Relaxed point defects in S9Al5Ag3 (P21)

Each is one defect in a periodic cell, named by the atoms that it adds and removes. Nearby atoms may have rearranged, and its site needn't be the most stable one. Unless it was free, the lattice is the bulk crystal's, which may come from another functional.

P in place of one S atom (Ag12Al20PS35, charge -1), relaxed in r2SCAN+rVV10:
68
Lattice="-11.6865 0 -0.2345 0 -12.5798 0 -5.6407 -6.2899 9.6797" pbc="T T T"
Al -10.696 -9.642 0.255
Ag -7.06 -9.429 0.3
S -10.681 -7.189 0.315
S -7.012 -6.898 0.308
Al -10.699 -3.326 0.258
Ag -7.125 -3.088 0.275
S -10.672 -0.887 0.31
S -6.992 -0.584 0.313
Al -2.95 -3.076 0.659
Al -3.001 -9.369 0.832
S -2.62 -7.123 0.799
S -2.604 -0.872 0.793
S -10.912 -10.302 2.332
S -10.91 -4.015 2.33
Al -6.888 -12.571 2.485
Al -6.881 -6.331 2.481
Al -10.729 -12.527 2.596
S -6.773 -10.359 2.638
Al -10.737 -6.254 2.595
S -6.74 -4.102 2.571
P -3.052 -10.561 2.713
S -3.085 -4.028 2.651
S -5.109 -13.554 3.375
S -5.09 -7.253 3.371
Ag -8.863 -3.091 3.439
S -8.812 -13.186 3.498
Ag -8.904 -9.369 3.47
S -8.816 -6.882 3.509
Al -4.873 -9.51 3.581
Al -4.966 -3.19 3.598
S -12.519 -13.217 3.669
S -12.539 -6.886 3.679
Ag -13.191 -9.323 3.842
Ag -12.981 -3.093 3.899
Ag -4.327 -12.443 5.481
Ag -4.365 -6.225 5.518
S -4.759 -16.325 5.776
Al -12.371 -12.574 5.827
S -4.796 -10 5.827
Al -12.363 -6.311 5.848
S -8.506 -16.302 5.928
Ag -8.452 -12.524 5.982
S -12.239 -10.35 6.024
S -8.533 -10.031 5.956
Ag -8.488 -6.213 5.99
S -12.234 -4.085 6.071
S -14.251 -13.431 6.768
S -14.25 -7.154 6.784
Al -6.576 -15.692 6.855
S -10.597 -13.495 6.854
Al -6.614 -9.38 6.855
S -10.598 -7.221 6.893
Al -10.432 -15.722 6.961
Al -10.458 -9.452 6.97
S -6.398 -13.448 7.088
S -6.439 -7.141 7.098
S -14.711 -10.284 8.648
S -14.683 -16.559 8.655
Al -14.379 -12.501 8.767
Al -14.362 -6.192 8.768
S -6.624 -16.625 9.089
S -10.311 -16.285 9.116
S -6.654 -10.337 9.129
S -10.342 -10.035 9.138
Al -6.652 -12.788 9.167
Ag -10.215 -12.548 9.174
Al -6.641 -6.452 9.171
Ag -10.19 -6.201 9.191

P in place of one S atom (Ag12Al20PS35, charge +1), relaxed in r2SCAN+rVV10:
68
Lattice="-11.6865 0 -0.2345 0 -12.5798 0 -5.6407 -6.2899 9.6797" pbc="T T T"
Ag -6.978 -3.163 0.232
Al -10.717 -9.618 0.27
S -10.718 -7.175 0.303
S -7.034 -6.912 0.3
Al -10.692 -3.323 0.26
S -10.704 -0.883 0.306
S -7 -0.636 0.294
Ag -7.083 -9.445 0.546
Al -2.986 -9.332 0.684
Al -2.954 -3.046 0.66
S -2.658 -7.124 0.773
S -2.65 -0.827 0.791
S -10.91 -3.981 2.343
S -10.864 -10.294 2.359
Al -6.897 -12.779 2.494
Al -6.911 -6.331 2.473
Al -10.762 -12.547 2.586
P -6.665 -10.477 2.641
Al -10.788 -6.221 2.568
S -6.756 -4.105 2.577
S -3.08 -4.07 2.615
S -3.051 -10.306 2.667
Ag -8.645 -9.387 3.321
S -5.053 -13.62 3.363
S -5.083 -7.206 3.386
S -8.854 -13.235 3.513
S -8.866 -6.9 3.472
S -12.593 -13.163 3.641
S -12.607 -6.849 3.641
Al -4.941 -3.254 3.613
Ag -8.851 -3.16 3.572
Al -4.869 -9.413 3.682
Ag -12.891 -9.329 3.84
Ag -13.006 -3.057 3.87
Ag -4.411 -12.494 5.488
Ag -4.374 -6.216 5.572
S -4.792 -16.332 5.812
Al -12.416 -12.596 5.821
S -8.474 -10.019 5.791
S -4.705 -10.017 5.848
Al -12.411 -6.301 5.828
Ag -8.482 -6.225 5.91
S -8.578 -16.326 6.04
Ag -8.525 -12.518 5.973
S -12.264 -10.365 6.036
S -12.317 -4.074 6.068
S -14.292 -13.433 6.77
Al -10.439 -9.426 6.848
Al -6.572 -9.378 6.825
S -14.265 -7.167 6.801
S -10.606 -7.206 6.819
Al -6.614 -15.666 6.854
S -10.642 -13.499 6.866
Al -10.545 -15.719 6.993
S -6.459 -13.423 7.073
S -6.468 -7.144 7.083
S -14.685 -16.547 8.697
S -14.681 -10.264 8.674
Al -14.404 -12.486 8.757
Al -14.387 -6.192 8.776
S -10.259 -10.026 9.017
S -6.683 -16.605 9.134
S -6.651 -10.313 9.098
Ag -10.25 -6.257 9.141
S -10.44 -16.314 9.201
Al -6.671 -12.756 9.152
Ag -10.284 -12.532 9.187
Al -6.666 -6.472 9.165
